Relaxed surfaces of ZnAlNOF6 (Pnma)

Miller indices refer to the conventional cell with roughly a = 7.1 Å, b = 7.0 Å, c = 9.5 Å. A slab's termination, or an adsorbate's site, needn't be the most stable one. Unless it was free, the lattice is the bulk crystal's, which may come from another functional.

A (110) slab (12 Al, 72 F, 12 N, 12 O and 12 Zn atoms), relaxed in r2SCAN:
120
Lattice="9.6154 0 0 0 10.0606 0 0 0 29.4067" pbc="T T F"
O 0.868 1.407 6.605
F 5.521 2.681 6.868
F 0.721 8.819 7.005
F 9.146 6.456 7.087
N 0.465 0.889 7.479
F 8.218 1.309 7.543
F 3.631 4.118 7.698
O 7.148 5.198 7.771
F 7.98 8.601 7.958
N 8.193 5.119 8.058
Al 9.589 7.817 8.213
Al 4.697 2.75 8.312
F 1.564 6.954 8.547
Zn 7.218 0.167 8.728
Zn 2.458 5.287 8.677
F 5.622 1.311 8.987
F 3.272 2.042 8.996
F 5.389 3.819 9.538
F 1.3 4.076 9.509
F 0.376 9.012 9.541
F 3.991 6.06 9.607
F 8.791 6.833 9.562
O 3.692 9.145 9.745
F 6.263 8.812 9.934
F 0.943 1.301 10.169
F 6.367 5.982 10.34
N 4.306 8.445 10.299
F 8.145 0.573 10.399
Zn 2.196 2.682 10.672
Al 4.932 5.098 10.841
Zn 7.496 7.466 10.988
Al 0.105 10.046 11.013
F 3.465 4.155 11.151
N 5.446 1.785 11.624
O 1.092 6.194 11.725
F 1.637 9.475 11.733
F 3.469 1.454 11.807
F 8.875 8.653 11.804
F 5.831 4.172 12.095
F 4.434 6.328 12.067
F 1.045 3.308 12.204
O 5.986 1.176 12.337
F 8.261 5.952 12.307
F 9.45 1.031 12.48
N 0.572 5.661 12.514
F 6.392 7.91 12.566
F 4.042 8.805 12.625
F 8.273 3.205 13.089
Zn 2.691 0.107 13.277
Al 4.921 7.436 13.441
Al 0.203 2.448 13.55
Zn 7.15 4.763 13.563
F 1.753 1.685 14.009
F 5.773 6.055 14.214
F 3.436 6.995 14.307
N 9.092 9.149 14.285
F 4.202 0.735 14.472
O 3.793 3.952 14.457
F 1.48 9.012 14.511
F 0.612 3.861 14.621
F 5.42 8.542 14.785
F 9.01 1.608 14.935
F 6.287 3.391 14.896
O 8.6 8.451 14.949
N 4.285 3.254 15.122
F 8.244 5.408 15.1
F 0.965 6.348 15.193
F 6.56 0.657 15.398
Zn 2.343 7.64 15.843
Al 5.011 9.955 15.856
Al 0.113 4.967 15.966
Zn 7.498 2.235 16.129
F 3.466 9.198 16.318
F 8.85 3.598 16.781
F 1.584 4.493 16.841
F 4.642 1.312 16.927
N 5.379 6.742 16.893
O 1.179 1.166 17.07
F 3.453 6.451 17.1
F 5.853 9.095 17.203
F 9.242 6.075 17.34
F 1.024 8.231 17.312
F 8.277 0.888 17.6
F 4.067 3.75 17.603
F 6.445 2.928 17.674
O 5.9 6.209 17.681
N 0.639 0.557 17.783
F 8.273 8.248 18.256
Al 4.913 2.357 18.394
Zn 2.688 4.937 18.419
Al 0.125 7.305 18.566
Zn 7.003 9.721 18.734
F 3.337 1.77 19.008
N 9.114 3.958 19.108
F 1.559 6.421 19.067
F 5.75 1.041 19.237
F 1.456 3.591 19.473
O 8.499 3.259 19.662
F 3.983 5.57 19.844
F 8.799 6.343 19.8
F 5.184 3.391 19.866
F 6.108 8.327 19.897
F 0.581 8.584 19.869
F 8.08 0.301 20.411
F 0.814 1.032 20.42
Zn 2.41 2.176 20.678
Zn 7.266 7.116 20.729
F 6.372 5.449 20.86
Al 9.505 9.653 21.095
Al 4.782 4.586 21.194
N 3.385 7.284 21.349
F 3.172 3.802 21.449
O 2.34 7.205 21.636
F 8.438 8.285 21.709
F 3.41 1.033 21.864
N 5.273 1.454 21.928
F 4.338 5.947 22.32
F 5.528 3.584 22.402
F 0.713 9.722 22.539
O 5.676 0.936 22.802

A (101) slab (8 Al, 48 F, 8 N, 8 O and 8 Zn atoms), relaxed in r2SCAN with the first 26 atoms held:
80
Lattice="7.032 0 0 0 12.0092 0 0 0 27.251" pbc="T T F"
F 3.887 1.599 11.514
F 6.661 1.599 11.514
F 0.215 11.295 12.361
F 3.301 11.295 12.361
F 3.887 6.291 12.496
F 6.661 6.291 12.496
F 1.758 9.04 12.479
N 1.758 2.244 12.707
O 5.274 8.902 12.731
F 5.274 3.503 13.105
O 1.758 3.223 13.166
N 1.758 7.254 13.451
Zn 1.758 10.853 13.535
Zn 5.274 5.467 13.716
N 5.274 9.066 13.8
F 1.758 0.807 14.146
O 5.274 1.087 14.085
N 5.274 2.067 14.544
O 1.758 7.418 14.52
F 5.274 7.28 14.772
F 0.371 10.029 14.755
F 3.145 10.029 14.755
F 3.731 5.025 14.89
F 6.817 5.025 14.89
F 0.371 2.711 15.737
F 3.145 2.711 15.737
O 5.274 5.067 7.246
F 5.274 11.503 7.163
O 5.274 9.136 8.097
Zn 5.274 1.031 8.281
N 5.274 4.989 8.335
N 5.274 10.118 8.56
F 5.274 2.791 8.944
F 0.117 5.767 8.923
F 3.399 5.767 8.923
F 3.592 0.666 9.106
F 6.956 0.666 9.106
F 0.368 10.394 9.995
F 3.148 10.394 9.995
F 5.274 6.394 10.444
F 0.306 7.786 10.445
F 3.211 7.786 10.445
Zn 1.758 9.072 10.53
Al 3.521 6.032 10.68
Al 7.027 6.032 10.68
F 5.274 11.621 10.725
Al 0.03 0.007 10.761
Al 3.486 0.007 10.761
F 1.758 0.443 10.751
F 3.795 4.291 10.952
F 6.753 4.291 10.952
F 1.758 5.787 11.045
Zn 5.274 3.014 11.05
Zn 1.758 1.296 16.201
F 5.274 10.533 16.205
F 0.279 0.02 16.299
F 3.237 0.02 16.299
F 5.274 3.867 16.5
Al 3.546 4.303 16.49
Al 7.002 4.303 16.49
F 1.758 4.699 16.526
Al 0.005 10.287 16.571
Al 3.511 10.287 16.571
Zn 5.274 7.248 16.721
F 3.822 8.533 16.806
F 6.727 8.533 16.806
F 1.758 9.926 16.807
F 3.884 5.925 17.256
F 6.664 5.925 17.256
F 0.076 3.644 18.145
F 3.44 3.644 18.145
F 1.758 1.52 18.307
F 3.633 10.553 18.328
F 6.915 10.553 18.328
N 1.758 6.202 18.691
N 1.758 11.331 18.916
Zn 1.758 3.279 18.969
O 1.758 7.184 19.154
O 1.758 11.253 20.005
F 1.758 4.816 20.088

A (011) slab (8 Al, 48 F, 8 N, 8 O and 8 Zn atoms), relaxed in r2SCAN with the first 30 atoms held:
80
Lattice="7.1948 0 0 0 11.9124 0 0 0 25.2922" pbc="T T F"
F 1.574 1.195 10.806
F 2.024 7.151 10.806
Zn 5.138 4.898 10.876
Zn 5.654 10.854 10.876
Al 0 2.076 10.99
Al 3.597 8.032 10.99
Zn 1.541 5.21 11.104
Zn 2.057 11.166 11.104
F 5.621 2.956 11.174
F 5.171 8.913 11.174
F 6.804 5.871 11.588
F 3.988 11.827 11.588
F 0.866 3.445 11.725
F 2.732 9.401 11.725
F 6.976 1.362 12.646
F 3.816 7.318 12.646
F 4.463 4.841 12.746
F 6.329 10.797 12.746
N 4.28 1.539 12.776
N 6.512 7.495 12.776
F 2.024 5.514 13.045
F 1.574 11.47 13.045
O 3.326 1.95 13.077
O 0.272 7.906 13.077
Al 0 0 13.828
Al 3.597 5.956 13.828
F 5.621 0.443 14.612
O 6.923 4.006 14.58
F 5.171 6.399 14.612
O 3.869 9.962 14.58
F 6.726 4.426 6.699
F 3.999 11.288 6.896
F 4.397 8.755 7.073
N 5.942 11.398 7.128
O 6.192 0.516 7.381
O 3.702 6.363 7.442
F 1.953 9.606 7.453
F 1.757 3.628 7.643
N 4.564 6.929 7.777
Al 3.543 10.024 8.093
Al 0.168 4.206 8.232
O 3.782 2.365 8.671
O 7.084 8.35 8.687
F 5.203 10.414 8.894
F 5.756 4.628 8.977
N 2.837 2.677 9.11
F 0.914 5.471 9.149
N 0.818 8.734 9.1
F 2.831 11.193 9.233
F 0.152 2.766 9.285
F 3.397 8.689 9.327
F 6.296 0.719 10.244
F 4.492 6.678 10.238
F 3.197 4.334 10.396
F 0.385 10.278 10.389
F 0.894 1.187 14.891
F 2.679 7.016 14.862
N 0.602 4.464 15.018
F 3.347 4.509 14.995
F 0.312 10.672 15.075
F 6.145 8.669 15.431
N 3.693 9.939 15.642
F 0.238 6.171 16.199
F 4.729 2.708 16.329
F 1.458 8.811 16.313
F 3.321 0.241 16.462
Zn 5.247 0.775 16.552
Zn 5.621 7.035 16.561
Al 7.099 9.702 16.59
Al 3.596 4.017 16.668
Zn 2.07 7.019 16.723
Zn 1.456 0.835 16.762
F 5.594 10.718 16.836
F 2.351 2.784 16.949
F 4.942 5.068 17.078
F 3.883 7.681 17.132
F 6.882 1.408 17.331
F 2.485 5.207 17.376
F 0.864 10.938 17.481
F 6.655 8.441 17.779

A (010) slab (8 Al, 48 F, 8 N, 8 O and 8 Zn atoms), relaxed in r2SCAN:
80
Lattice="7.1948 0 0 0 9.6154 0 0 0 28.0041" pbc="T T F"
F 1.416 0.685 6.752
N 4.159 8.936 6.972
F 1.809 7.835 7.241
F 6.501 8.179 7.238
O 4.087 0.284 7.464
F 5.792 5.184 7.545
Al 0.679 9.134 7.691
N 7.136 4.045 8.107
F 4.089 7.563 8.353
F 6.76 0.659 8.57
Zn 2.312 6.712 8.813
Zn 5.854 6.711 8.776
O 6.764 3.453 8.945
F 3.173 4.939 8.932
F 0.514 6.118 9.097
F 1.271 8.905 9.393
F 6.124 8.259 10.023
Al 7 0.147 10.365
F 5.185 5.688 10.367
F 0.88 1.512 10.637
F 4.345 3.341 10.717
Al 3.555 4.92 10.693
F 2.814 6.603 10.729
F 5.547 0.98 10.82
F 1.961 4.157 11.064
F 0.213 9.105 11.999
Zn 1.51 2.627 12.221
O 0.313 5.945 12.223
N 2.972 9.028 12.237
F 3.177 1.444 12.31
Zn 5.064 2.291 12.26
F 6.765 3.42 12.289
N 6.543 5.47 12.328
F 3.87 5.092 12.462
O 3.912 8.561 12.49
F 5.607 0.71 13.438
F 0.83 1.422 13.615
F 2.049 3.864 13.838
Al 7.17 9.5 13.796
F 4.492 3.153 13.986
F 6.3 7.96 14.018
Al 3.622 4.692 14.208
F 1.549 8.672 14.166
F 2.767 6.23 14.389
F 5.185 5.518 14.566
F 6.922 0.284 15.542
O 6.88 3.753 15.514
N 4.249 0.662 15.676
F 0.421 6.251 15.694
Zn 5.728 7.098 15.744
F 4.027 8.227 15.715
O 3.284 1.137 15.781
N 0.626 4.22 15.767
Zn 2.087 7.434 15.783
F 3.384 4.298 16.005
F 1.636 8.965 16.94
F 5.245 5.787 17.184
Al 0.042 0.113 17.311
F 0.783 1.795 17.275
F 6.448 8.149 17.287
F 2.718 6.319 17.367
F 5.607 0.88 17.637
Al 3.792 4.954 17.639
F 4.668 3.451 17.981
F 2.327 4.098 18.611
F 3.084 1.31 18.907
F 0.424 0.132 19.072
O 4.029 8.26 19.059
Zn 1.285 1.905 19.191
Zn 4.938 1.903 19.228
F 4.032 5.467 19.434
F 6.703 2.756 19.651
N 3.656 8.853 19.897
Al 2.919 4.326 20.313
F 5 0.376 20.459
O 6.706 5.091 20.54
F 1.789 3.027 20.763
F 4.291 3.371 20.766
N 6.633 4.128 21.032
F 2.182 5.493 21.252
